Relaxed structures: Aea2 Si2CN4(100) on Fm-3m PbPo(100)

2 cells of Si2CN4(100) on 3 of PbPo(100), with [001] along [011]; the film is strained by +1.0% and −3.0% in the plane and +0.3% along its normal. The learned potential PET-MAD placed the film on the substrate, for up to three pairs of terminations. DFT then relaxed up to 6 Å on each side of the interface, with the rest of the substrate held and the rest of the film rigid, and the same atoms of each slab alone.

The interface (14 C, 56 N, 21 Pb, 21 Po and 28 Si atoms), relaxed in r2SCAN+rVV10:
140
Lattice="4.6911 0 0 0 14.0734 0 0 0 53.76" pbc="T T F"
Po 2.334 2.355 6.857
Po 2.334 7.046 6.857
Po 2.334 11.737 6.857
Pb 4.669 0.018 7.065
Pb 4.669 4.709 7.065
Pb 4.669 9.4 7.065
Pb 2.337 2.351 10.047
Pb 2.337 7.042 10.047
Pb 2.337 11.733 10.047
Po 4.678 0.005 10.152
Po 4.678 4.696 10.152
Po 4.678 9.387 10.152
Pb 0 0 13.52
Po 2.346 2.346 13.52
Pb 0 4.691 13.52
Po 2.346 7.037 13.52
Pb 0 9.382 13.52
Po 2.346 11.728 13.52
Po 0 0 16.837
Pb 2.346 2.346 16.837
Po 0 4.691 16.837
Pb 2.346 7.037 16.837
Po 0 9.382 16.837
Pb 2.346 11.728 16.837
Pb 0 0 20.154
Po 2.346 2.346 20.154
Pb 0 4.691 20.154
Po 2.346 7.037 20.154
Pb 0 9.382 20.154
Po 2.346 11.728 20.154
Pb 2.561 2.37 23.304
Pb 2.552 11.592 23.408
Po 0.157 4.628 23.512
Pb 2.548 7.022 23.514
Po 0.149 9.321 23.517
Po 0.154 14.048 23.503
Po 2.275 11.703 26.542
Pb 4.501 13.883 26.618
Po 2.292 6.821 26.742
Po 2.343 2.206 26.787
Pb 4.587 4.409 27.052
Pb 3.819 9.257 27.451
N 0.028 2.928 29.056
Si 3.235 2.227 29.342
N 2.469 9.682 29.292
Si 0.896 9.259 29.591
N 3.261 0.573 29.734
C 3.03 13.494 30.016
C 0.601 6.492 30.133
N 0.509 7.699 30.06
N 0.635 5.303 30.234
N 2.799 12.345 30.29
Si 0.762 3.595 30.403
Si 3.115 10.677 30.501
N 2.392 3.135 30.553
N 0.104 10.38 30.63
N 0.076 3.154 31.935
N 2.437 10.235 32.024
Si 3.103 3.476 32.104
Si 0.78 10.59 32.216
N 2.806 5.091 32.543
N 0.454 0.488 32.644
C 2.834 6.296 32.605
N 2.799 7.501 32.661
C 0.493 13.36 32.708
N 0.466 12.154 32.78
Si 0.763 2.093 33.105
Si 3.116 9.104 33.122
N 2.428 2.416 33.282
N 0.088 9.435 33.287
N 0.081 2.384 34.664
N 2.426 9.421 34.664
Si 3.114 2.015 34.821
Si 0.769 9.051 34.821
N 2.832 0.38 35.169
N 0.486 7.416 35.169
C 0.516 6.231 35.345
C 2.861 13.267 35.345
N 0.48 5.045 35.516
N 2.825 12.081 35.516
Si 0.77 3.41 35.86
Si 3.115 10.447 35.86
N 2.427 3.043 36.017
N 0.081 10.08 36.017
N 0.081 3.039 37.395
N 2.427 10.076 37.395
Si 3.116 3.41 37.553
Si 0.771 10.446 37.553
N 2.825 5.043 37.899
N 0.48 12.08 37.899
C 2.86 6.229 38.073
C 0.514 13.266 38.073
N 0.484 0.377 38.251
N 2.83 7.414 38.251
Si 0.77 2.013 38.591
Si 3.115 9.05 38.591
N 2.427 2.381 38.747
N 0.082 9.417 38.747
N 0.081 2.384 40.127
N 2.426 9.421 40.127
Si 3.114 2.015 40.284
Si 0.769 9.051 40.284
N 2.832 0.38 40.632
N 0.486 7.416 40.632
C 0.516 6.231 40.808
C 2.861 13.267 40.808
N 0.48 5.045 40.979
N 2.825 12.081 40.979
Si 0.77 3.41 41.322
Si 3.115 10.447 41.322
N 2.427 3.043 41.48
N 0.081 10.08 41.48
N 0.075 3.018 42.846
N 2.421 10.055 42.846
Si 3.112 3.397 43.02
Si 0.766 10.434 43.02
N 2.826 5.035 43.404
N 0.48 12.071 43.404
C 2.856 6.222 43.61
C 0.511 13.258 43.61
N 0.473 0.369 43.835
N 2.819 7.406 43.835
Si 0.764 2.021 44.075
Si 3.11 9.058 44.075
N 2.427 2.374 44.218
N 0.082 9.411 44.218
N 0.064 2.588 45.567
N 2.409 9.625 45.567
Si 3.091 2.293 45.852
Si 0.746 9.329 45.852
N 2.926 0.65 46.348
N 0.271 5.297 46.338
C 0.48 6.503 46.347
N 0.58 7.687 46.348
N 2.617 12.333 46.338
C 2.826 13.54 46.347
Si 0.969 3.79 46.354
Si 3.315 10.827 46.354
N 2.439 3.421 46.889
N 0.094 10.457 46.889

The strained slab of Aea2 Si2CN4(100) alone (14 C, 56 N and 28 Si atoms), relaxed in r2SCAN+rVV10:
98
Lattice="4.6911 0 0 0 14.0734 0 0 0 30.72" pbc="T T F"
N 0.136 2.072 6.533
N 2.481 9.109 6.533
N 2.681 0.172 7.011
Si 3.355 1.682 7.046
N 0.335 7.209 7.009
Si 1.009 8.718 7.045
N 0.614 4.814 7.089
C 0.514 6.001 7.054
N 2.959 11.851 7.088
C 2.86 13.038 7.055
Si 0.79 3.178 7.591
Si 3.136 10.215 7.591
N 2.455 2.864 7.873
N 0.109 9.901 7.873
N 0.125 3.088 9.22
N 2.47 10.125 9.22
Si 3.153 3.436 9.363
Si 0.807 10.473 9.363
N 2.838 5.085 9.605
N 0.492 12.122 9.605
C 2.883 6.273 9.826
C 0.538 13.309 9.826
N 0.521 0.425 10.029
N 2.866 7.462 10.029
Si 0.807 2.062 10.417
Si 3.153 9.099 10.417
N 2.464 2.438 10.59
N 0.118 9.475 10.59
N 0.121 2.417 11.958
N 2.466 9.454 11.958
Si 3.155 2.048 12.116
Si 0.809 9.085 12.116
N 2.872 0.413 12.463
N 0.527 7.45 12.463
C 0.556 6.264 12.639
C 2.901 13.301 12.639
N 0.52 5.078 12.81
N 2.866 12.115 12.81
Si 0.81 3.444 13.154
Si 3.155 10.481 13.154
N 2.467 3.076 13.311
N 0.122 10.113 13.311
N 0.122 3.073 14.69
N 2.467 10.11 14.69
Si 3.156 3.443 14.847
Si 0.811 10.48 14.847
N 2.866 5.077 15.194
N 0.52 12.113 15.194
C 2.9 6.263 15.367
C 0.554 13.299 15.367
N 0.524 0.411 15.545
N 2.87 7.447 15.545
Si 0.81 2.046 15.886
Si 3.156 9.083 15.886
N 2.467 2.414 16.041
N 0.122 9.451 16.041
N 0.121 2.417 17.421
N 2.466 9.454 17.421
Si 3.155 2.048 17.578
Si 0.809 9.085 17.578
N 2.872 0.413 17.926
N 0.527 7.45 17.926
C 0.556 6.264 18.102
C 2.901 13.301 18.102
N 0.52 5.078 18.273
N 2.866 12.115 18.273
Si 0.81 3.444 18.617
Si 3.155 10.481 18.617
N 2.467 3.076 18.774
N 0.122 10.113 18.774
N 0.115 3.052 20.141
N 2.461 10.088 20.141
Si 3.152 3.431 20.314
Si 0.806 10.467 20.314
N 2.866 5.068 20.698
N 0.52 12.105 20.698
C 2.896 6.255 20.904
C 0.551 13.292 20.904
N 0.514 0.402 21.129
N 2.859 7.439 21.129
Si 0.805 2.054 21.37
Si 3.15 9.091 21.37
N 2.468 2.408 21.513
N 0.122 9.444 21.513
N 0.104 2.621 22.861
N 2.45 9.658 22.861
Si 3.131 2.326 23.146
Si 0.786 9.363 23.146
N 2.966 0.683 23.642
Si 1.01 3.823 23.648
N 0.311 5.33 23.632
C 0.52 6.537 23.642
N 0.621 7.72 23.642
Si 3.355 10.86 23.648
N 2.657 12.367 23.632
C 2.866 13.573 23.642
N 2.48 3.454 24.183
N 0.134 10.491 24.183
